Relaxed structures from a DFT study of Ir(PF3)4 adsorbed on Si-terminated IrSi(011) (axes b < a < c)

They can include metastable forms and reference structures, such as a clean host or a free molecule. Learned potentials proposed many of the starting structures, and made any amorphous part.

A slab (F12Ir49P4Si48), relaxed in rev-vdW-DF2 with the first 48 atoms held:
113
Lattice="13.176 0 0 -5.5698 11.9409 0 0 0 25" pbc="T T F"
Si 6.923 2.416 6
Si -0.296 2.818 6
Si 2.237 5.401 6
Si 8.194 5.803 6
Si -2.449 8.386 6
Si 3.507 8.788 6
Si 6.04 11.371 6
Si -1.179 11.774 6
Ir 0.398 0.6 6.788
Ir 4.62 2.107 6.788
Ir 8.888 3.585 6.788
Ir -0.066 5.092 6.788
Ir 4.201 6.571 6.788
Ir 8.423 8.078 6.788
Ir -0.485 9.556 6.788
Ir 3.737 11.063 6.788
Ir 6.696 0.194 7.05
Ir 10.963 1.672 7.05
Ir 2.009 3.179 7.05
Ir 6.277 4.657 7.05
Ir -2.677 6.164 7.05
Ir 1.59 7.643 7.05
Ir 5.812 9.15 7.05
Ir -3.096 10.628 7.05
Si 2.703 0.961 7.837
Si 8.66 1.364 7.837
Si 11.193 3.947 7.837
Si 3.973 4.349 7.837
Si 6.506 6.932 7.837
Si -0.713 7.334 7.837
Si 1.82 9.917 7.837
Si 7.777 10.319 7.837
Si 12.434 0.724 8.916
Si 5.215 1.126 8.916
Si 7.747 3.709 8.916
Si 0.528 4.111 8.916
Si 3.061 6.694 8.916
Si 9.018 7.096 8.916
Si -1.625 9.68 8.916
Si 4.331 10.082 8.916
Ir 10.131 0.415 9.704
Ir 1.222 1.894 9.704
Ir 5.444 3.401 9.704
Ir 9.712 4.879 9.704
Ir 0.758 6.386 9.704
Ir 5.025 7.864 9.704
Ir -3.929 9.371 9.704
Ir 0.339 10.849 9.704
Ir 7.528 1.507 9.913
Ir -1.376 2.975 9.935
Ir 2.84 4.493 9.904
Ir 7.115 5.967 9.912
Ir -1.851 7.478 9.923
Ir 2.428 8.948 9.915
Ir 6.655 10.484 9.943
Ir -2.257 11.928 9.9
Si 3.521 2.269 10.729
Si 9.511 2.664 10.728
Si -1.192 5.275 10.748
Si 4.818 5.642 10.747
Si 0.137 8.623 10.749
Si 2.629 11.23 10.742
Si -4.544 11.614 10.724
Si 7.31 8.245 10.754
Si 0.109 2.131 11.872
Si 6.142 2.514 11.878
Si 8.615 5.122 11.893
Si 1.455 5.51 11.877
Si 3.912 8.122 11.881
Si -3.243 8.46 11.893
Si -0.789 11.096 11.876
Si 5.246 11.463 11.889
Ir 2.173 3.28 12.547
Ir -3.126 10.833 12.546
Ir 6.846 0.288 12.57
Ir 10.983 1.86 12.608
Ir 6.291 4.859 12.584
Ir -2.531 6.248 12.645
Ir 1.605 7.845 12.613
Ir 5.962 9.242 12.586
Ir 4.207 1.355 12.801
Ir 8.365 2.861 12.757
Ir -0.478 4.331 12.763
Ir 3.68 5.881 12.81
Ir 8.001 7.319 12.82
Ir -1.016 8.864 12.795
Ir 3.314 10.318 12.792
Ir 7.471 11.853 13.036
Si 1.901 1.083 13.402
Si 4.411 3.647 13.399
Si -0.269 6.616 13.416
Si 5.66 7.037 13.426
Si 8.211 9.594 13.447
Si 0.963 10.03 13.419
Si 9.053 0.643 13.538
Si 10.366 4.018 13.475
P 12.081 0.609 15.05
F -0.137 2.077 15.177
F 5.593 11.097 15.261
Ir 10.025 1.948 15.486
F 6.694 2.649 15.672
F 7.989 4.708 15.671
P 8.138 3.178 15.997
F -0.836 4.407 16.225
F 12.861 0.164 16.387
F 3.2 10.869 16.353
P 9.405 0.273 16.844
P 11.339 3.327 16.764
F 7.937 3.316 17.553
F 10.535 4.278 17.733
F -0.923 2.64 17.831
F 8.258 0.654 17.854
F 4.867 11.664 17.877

A slab (F12Ir49P4Si48), relaxed in rev-vdW-DF2 with the first 48 atoms held:
113
Lattice="13.176 0 0 -5.5698 11.9409 0 0 0 25" pbc="T T F"
Si 6.923 2.416 6
Si -0.296 2.818 6
Si 2.237 5.401 6
Si 8.194 5.803 6
Si -2.449 8.386 6
Si 3.507 8.788 6
Si 6.04 11.371 6
Si -1.179 11.774 6
Ir 0.398 0.6 6.788
Ir 4.62 2.107 6.788
Ir 8.888 3.585 6.788
Ir -0.066 5.092 6.788
Ir 4.201 6.571 6.788
Ir 8.423 8.078 6.788
Ir -0.485 9.556 6.788
Ir 3.737 11.063 6.788
Ir 6.696 0.194 7.05
Ir 10.963 1.672 7.05
Ir 2.009 3.179 7.05
Ir 6.277 4.657 7.05
Ir -2.677 6.164 7.05
Ir 1.59 7.643 7.05
Ir 5.812 9.15 7.05
Ir -3.096 10.628 7.05
Si 2.703 0.961 7.837
Si 8.66 1.364 7.837
Si 11.193 3.947 7.837
Si 3.973 4.349 7.837
Si 6.506 6.932 7.837
Si -0.713 7.334 7.837
Si 1.82 9.917 7.837
Si 7.777 10.319 7.837
Si 12.434 0.724 8.916
Si 5.215 1.126 8.916
Si 7.747 3.709 8.916
Si 0.528 4.111 8.916
Si 3.061 6.694 8.916
Si 9.018 7.096 8.916
Si -1.625 9.68 8.916
Si 4.331 10.082 8.916
Ir 10.131 0.415 9.704
Ir 1.222 1.894 9.704
Ir 5.444 3.401 9.704
Ir 9.712 4.879 9.704
Ir 0.758 6.386 9.704
Ir 5.025 7.864 9.704
Ir -3.929 9.371 9.704
Ir 0.339 10.849 9.704
Ir 7.521 1.503 9.896
Ir -1.377 2.977 9.913
Ir 2.833 4.492 9.913
Ir 7.107 5.944 9.9
Ir -1.831 7.51 9.94
Ir 2.428 8.946 9.904
Ir 6.637 10.454 9.894
Ir -2.274 11.911 9.989
Si 3.499 2.292 10.72
Si 9.5 2.645 10.734
Si -1.177 5.26 10.723
Si 4.819 5.631 10.74
Si 7.33 8.238 10.703
Si 0.142 8.642 10.741
Si 2.622 11.233 10.722
Si -4.562 11.586 10.74
Si 0.096 2.122 11.866
Si 6.12 2.477 11.875
Si 8.57 5.093 11.877
Si 1.441 5.466 11.881
Si 3.887 8.079 11.877
Si -3.289 8.54 11.929
Si -0.789 11.04 11.889
Si 5.253 11.437 11.873
Ir 6.834 0.261 12.537
Ir -2.571 6.229 12.528
Ir 1.584 7.807 12.539
Ir 5.947 9.214 12.485
Ir 10.976 1.818 12.567
Ir 2.136 3.264 12.599
Ir 6.276 4.814 12.585
Ir 4.172 1.333 12.733
Ir 7.982 7.311 12.735
Ir 8.361 2.848 12.793
Ir -0.517 4.309 12.788
Ir 3.679 5.851 12.796
Ir -1.032 8.769 12.832
Ir 3.289 10.266 12.759
Ir 7.507 11.776 12.786
Ir -3.004 10.773 13.047
Si 9.082 0.605 13.403
Si 1.797 1.093 13.425
Si 4.398 3.596 13.408
Si 10.33 4.021 13.4
Si -0.313 6.577 13.376
Si 5.666 7.02 13.402
Si 0.987 10.009 13.54
Si 8.083 9.545 13.681
P -2.035 10.663 15.05
F 7.913 9.425 15.287
F 3.954 0.205 15.57
Ir -0.184 9.283 15.6
F 1.686 6.37 15.737
F 3.06 8.351 15.804
F -3.03 7.536 16.099
P 1.591 7.897 16.1
F -3.055 10.426 16.268
F 6.596 0.307 16.405
P -1.633 7.9 16.702
F -1.116 6.443 17.017
P 0.587 10.852 16.963
F 1.73 7.708 17.66
F 1.879 10.541 17.805
F -2.092 8.297 18.15
F -0.345 11.341 18.124

A slab (F12Ir49P4Si48), relaxed in rev-vdW-DF2 with the first 48 atoms held:
113
Lattice="13.176 0 0 -5.5698 11.9409 0 0 0 25" pbc="T T F"
Si 6.923 2.416 6
Si -0.296 2.818 6
Si 2.237 5.401 6
Si 8.194 5.803 6
Si -2.449 8.386 6
Si 3.507 8.788 6
Si 6.04 11.371 6
Si -1.179 11.774 6
Ir 0.398 0.6 6.788
Ir 4.62 2.107 6.788
Ir 8.888 3.585 6.788
Ir -0.066 5.092 6.788
Ir 4.201 6.571 6.788
Ir 8.423 8.078 6.788
Ir -0.485 9.556 6.788
Ir 3.737 11.063 6.788
Ir 6.696 0.194 7.05
Ir 10.963 1.672 7.05
Ir 2.009 3.179 7.05
Ir 6.277 4.657 7.05
Ir -2.677 6.164 7.05
Ir 1.59 7.643 7.05
Ir 5.812 9.15 7.05
Ir -3.096 10.628 7.05
Si 2.703 0.961 7.837
Si 8.66 1.364 7.837
Si 11.193 3.947 7.837
Si 3.973 4.349 7.837
Si 6.506 6.932 7.837
Si -0.713 7.334 7.837
Si 1.82 9.917 7.837
Si 7.777 10.319 7.837
Si 12.434 0.724 8.916
Si 5.215 1.126 8.916
Si 7.747 3.709 8.916
Si 0.528 4.111 8.916
Si 3.061 6.694 8.916
Si 9.018 7.096 8.916
Si -1.625 9.68 8.916
Si 4.331 10.082 8.916
Ir 10.131 0.415 9.704
Ir 1.222 1.894 9.704
Ir 5.444 3.401 9.704
Ir 9.712 4.879 9.704
Ir 0.758 6.386 9.704
Ir 5.025 7.864 9.704
Ir -3.929 9.371 9.704
Ir 0.339 10.849 9.704
Ir 7.532 1.528 9.938
Ir -1.374 2.966 9.899
Ir 2.848 4.503 9.945
Ir -1.853 7.474 9.887
Ir 2.43 8.954 9.912
Ir 6.633 10.451 9.906
Ir -2.256 11.935 9.918
Ir 7.111 5.939 9.984
Si 3.507 2.273 10.747
Si 9.514 2.659 10.725
Si -1.181 5.256 10.69
Si 4.844 5.64 10.694
Si 7.299 8.252 10.731
Si 0.119 8.629 10.72
Si 2.618 11.234 10.736
Si -4.552 11.597 10.723
Si 0.086 2.071 11.87
Si 6.106 2.528 11.877
Si 8.576 5.036 11.924
Si 1.436 5.438 11.872
Si 3.915 8.032 11.877
Si -3.268 8.415 11.878
Si -0.79 11.073 11.877
Si 5.229 11.401 11.87
Ir 10.938 1.81 12.518
Ir -2.548 6.193 12.489
Ir 1.579 7.781 12.514
Ir 6.822 0.259 12.57
Ir 2.113 3.207 12.587
Ir 5.935 9.2 12.592
Ir -3.103 10.756 12.572
Ir -0.512 4.266 12.706
Ir 3.69 5.734 12.711
Ir 7.942 7.231 12.742
Ir 4.182 1.329 12.794
Ir -1.024 8.816 12.783
Ir 3.284 10.242 12.777
Ir 7.463 11.777 12.765
Ir 8.393 2.803 12.985
Ir 6.341 4.69 13.199
Si 9.113 0.557 13.439
Si 1.828 0.995 13.401
Si -0.329 6.56 13.352
Si 8.189 9.526 13.402
Si 0.947 9.979 13.392
Si 4.256 3.582 13.57
Si 10.454 3.99 13.618
Si 5.616 7.041 13.555
P 7.306 3.454 14.79
F 10.524 4.103 15.233
Ir 4.731 5.66 15.406
F 6.423 2.433 15.643
F 2.987 8.455 15.68
F 1.56 6.532 15.927
F 7.962 4.155 16.051
P 3.067 6.944 16.091
F 7.757 6.912 16.155
F 3.748 2.449 16.359
P 6.294 6.641 16.655
P 4.098 3.939 16.753
F 5.955 8.107 17.125
F 2.778 4.225 17.572
F 3.039 7.166 17.653
F 5.042 3.617 17.968
F 6.631 6.035 18.063

A slab (F12Ir49P4Si48), relaxed in rev-vdW-DF2 with the first 48 atoms held:
113
Lattice="13.176 0 0 -5.5698 11.9409 0 0 0 25" pbc="T T F"
Si 6.923 2.416 6
Si -0.296 2.818 6
Si 2.237 5.401 6
Si 8.194 5.803 6
Si -2.449 8.386 6
Si 3.507 8.788 6
Si 6.04 11.371 6
Si -1.179 11.774 6
Ir 0.398 0.6 6.788
Ir 4.62 2.107 6.788
Ir 8.888 3.585 6.788
Ir -0.066 5.092 6.788
Ir 4.201 6.571 6.788
Ir 8.423 8.078 6.788
Ir -0.485 9.556 6.788
Ir 3.737 11.063 6.788
Ir 6.696 0.194 7.05
Ir 10.963 1.672 7.05
Ir 2.009 3.179 7.05
Ir 6.277 4.657 7.05
Ir -2.677 6.164 7.05
Ir 1.59 7.643 7.05
Ir 5.812 9.15 7.05
Ir -3.096 10.628 7.05
Si 2.703 0.961 7.837
Si 8.66 1.364 7.837
Si 11.193 3.947 7.837
Si 3.973 4.349 7.837
Si 6.506 6.932 7.837
Si -0.713 7.334 7.837
Si 1.82 9.917 7.837
Si 7.777 10.319 7.837
Si 12.434 0.724 8.916
Si 5.215 1.126 8.916
Si 7.747 3.709 8.916
Si 0.528 4.111 8.916
Si 3.061 6.694 8.916
Si 9.018 7.096 8.916
Si -1.625 9.68 8.916
Si 4.331 10.082 8.916
Ir 10.131 0.415 9.704
Ir 1.222 1.894 9.704
Ir 5.444 3.401 9.704
Ir 9.712 4.879 9.704
Ir 0.758 6.386 9.704
Ir 5.025 7.864 9.704
Ir -3.929 9.371 9.704
Ir 0.339 10.849 9.704
Ir 7.532 1.518 9.924
Ir 2.835 4.484 9.899
Ir -1.85 7.474 9.903
Ir 2.432 8.954 9.919
Ir 6.633 10.473 9.912
Ir -2.261 11.928 9.911
Ir -1.379 2.969 9.987
Ir 7.099 5.949 9.979
Si 3.513 2.273 10.719
Si 9.523 2.658 10.708
Si -1.183 5.28 10.741
Si 4.801 5.637 10.735
Si 7.309 8.266 10.726
Si 0.138 8.617 10.74
Si 2.64 11.231 10.746
Si -4.553 11.605 10.738
Si 0.079 2.131 11.906
Si 6.133 2.527 11.856
Si 8.631 5.097 11.863
Si 1.479 5.483 11.882
Si 3.931 8.112 11.882
Si -3.227 8.46 11.868
Si -0.774 11.07 11.875
Si 5.243 11.546 11.918
Ir 6.833 0.273 12.54
Ir 2.162 3.262 12.556
Ir -2.506 6.272 12.585
Ir 1.637 7.809 12.584
Ir 5.958 9.267 12.58
Ir -3.075 10.781 12.584
Ir 8.399 2.82 12.736
Ir 7.989 7.297 12.738
Ir 4.195 1.334 12.763
Ir -0.495 4.325 12.768
Ir 3.745 5.848 12.824
Ir -0.984 8.833 12.804
Ir 3.317 10.312 12.818
Ir 7.513 11.817 12.805
Ir 6.376 4.75 12.945
Ir 11.05 1.821 13.014
Si 1.886 1.038 13.381
Si 4.376 3.59 13.431
Si -0.246 6.597 13.418
Si 5.672 7.064 13.432
Si 8.224 9.562 13.402
Si 0.984 10.003 13.402
Si 9.015 0.634 13.523
Si 10.376 4.122 13.557
P 7.351 4.091 14.997
F 8.306 5.526 15.009
F 6.345 2.711 15.25
F -0.189 2.158 15.419
Ir 9.471 2.69 15.386
F 6.173 11.866 15.436
P 11.535 1.506 15.489
F 7.159 0.289 16.232
F 6.684 4.668 16.346
P 8.314 1.24 16.708
F -1.461 4.526 16.879
P 10.21 4.082 16.957
F 11.654 1.458 17.116
F 9.568 5.467 17.265
F 9.15 0.176 17.506
F 7.572 1.917 17.911
F 10.197 3.51 18.416
